Relaxed structures: Zn0.1875Cd0.8125Se/Hg0.125Cd0.8125Mg0.0625S0.9375Se0.0625 on InP(001)

Each layer is strained to the substrate's lattice, and an alloy is one quasirandom cell.

Bulk Hg0.125Cd0.8125Mg0.0625S0.9375Se0.0625, strained in its (001) plane (13 Cd, 2 Hg, 1 Mg, 15 S and 1 Se atoms), relaxed in r2SCAN+rVV10:
32
Lattice="8.3226 0 0 0 8.3226 0 0 0 11.694" pbc="T T T"
Cd 4.177 0.002 0.747
Hg 8.308 0.004 0.758
Cd 4.171 4.159 0.769
Cd 8.311 4.16 0.776
S 2.099 0.002 2.211
S 6.24 4.103 2.249
S 2.081 4.16 2.198
S 6.224 0.055 2.259
Mg 6.243 2.083 3.65
Cd 2.081 6.233 3.641
Cd 6.242 6.237 3.644
Cd 2.082 2.09 3.655
S 4.215 2.096 5.044
S 8.271 2.096 5.043
S 0.006 6.229 5.093
S 4.155 6.227 5.096
Cd 0.059 0.017 6.499
Cd 4.104 0.017 6.5
Cd 0.001 4.147 6.556
Cd 4.16 4.146 6.557
S 2.081 0.004 8.029
S 2.081 4.159 8.022
S 6.242 4.18 8.014
Se 6.243 8.303 8.023
Cd 2.083 2.084 9.491
Hg 6.236 2.136 9.549
Cd 2.084 6.24 9.497
Cd 6.239 6.181 9.567
S 0.027 2.104 10.985
S 4.13 2.089 10.997
S 0.014 6.22 10.987
S 4.148 6.233 10.997

A superlattice of the two layers (39 Cd, 3 Hg, 2 Mg, 23 S, 25 Se and 4 Zn atoms), relaxed in r2SCAN:
96
Lattice="8.3226 0 0 0 8.3226 0 0 0 36.2064" pbc="T T T"
Zn 8.298 0.021 0.71
Cd 8.307 4.145 0.69
Cd 4.172 0.016 0.799
Cd 4.176 4.137 0.766
Se 1.935 0.017 2.204
Se 6.379 0.004 2.244
Se 2.05 4.153 2.305
Se 6.273 4.157 2.341
Cd 1.993 2.053 3.88
Cd 6.333 2.05 3.901
Cd 1.994 6.278 3.851
Cd 6.33 6.271 3.892
Se 4.158 2.073 5.367
Se 4.152 6.25 5.355
Se 0.01 2.079 5.627
Se 0.015 6.241 5.612
Zn 0.014 4.164 6.972
Cd 4.166 4.165 6.959
Zn 0.012 8.315 6.961
Cd 4.165 8.318 6.96
Se 1.973 4.159 8.438
Se 6.367 4.16 8.431
Se 1.975 8.32 8.414
Se 6.363 8.32 8.406
Cd 2.008 2.064 10.037
Cd 6.325 2.064 10.034
Cd 2.008 6.254 10.036
Cd 6.324 6.254 10.032
Se 4.166 2.081 11.538
Se 4.166 6.239 11.534
Se 0.005 1.969 11.75
Se 0.005 6.343 11.745
Cd 4.158 4.162 13.143
Cd 4.161 8.32 13.148
Cd 0.006 4.158 13.217
Zn 0.012 8.313 13.205
Se 6.342 8.316 14.643
Se 1.991 8.31 14.661
Se 2.107 4.169 14.786
Se 6.218 4.165 14.772
Cd 2.072 2.039 16.322
Cd 6.252 2.037 16.308
Cd 6.253 6.283 16.324
Cd 2.074 6.28 16.356
Se 4.168 2.05 17.91
Se 8.316 2.09 17.928
Se 4.177 6.272 17.941
Se 8.311 6.24 17.959
Cd 4.19 4.148 19.502
Cd 4.181 0.013 19.571
Hg 8.295 0.017 19.575
Cd 8.292 4.152 19.561
S 2.093 4.158 20.949
S 2.094 0.008 21.016
S 6.227 4.098 21.041
S 6.221 0.066 21.088
Cd 2.082 2.107 22.444
Cd 2.08 6.22 22.42
Cd 6.237 6.232 22.443
Mg 6.241 2.095 22.463
S 4.211 2.101 23.842
S 8.273 2.103 23.839
S 0.009 6.229 23.883
S 4.147 6.228 23.888
Cd 0.053 0.018 25.295
Cd 4.105 0.018 25.295
Cd 4.159 4.151 25.353
Cd 8.32 4.153 25.354
S 2.08 0.003 26.826
S 2.079 4.16 26.812
S 6.238 4.183 26.808
Se 6.239 8.306 26.829
Cd 2.085 2.088 28.282
Cd 2.088 6.236 28.29
Hg 6.227 2.145 28.353
Cd 6.232 6.177 28.371
S 0.028 2.116 29.774
S 4.122 2.114 29.804
S 0.016 6.206 29.779
S 4.142 6.208 29.806
Cd 4.171 0.002 31.207
Hg 8.306 0.003 31.217
Cd 0.001 4.158 31.28
Cd 4.157 4.158 31.321
S 6.221 0.058 32.706
S 2.095 8.322 32.668
S 6.26 4.101 32.77
S 2.06 4.161 32.759
Mg 6.255 2.051 34.125
Cd 6.254 6.267 34.119
Cd 2.061 2.043 34.165
Cd 2.056 6.279 34.16
S 4.23 2.069 35.496
S 8.25 1.953 35.565
S 4.166 6.246 35.561
S 8.305 6.372 35.626
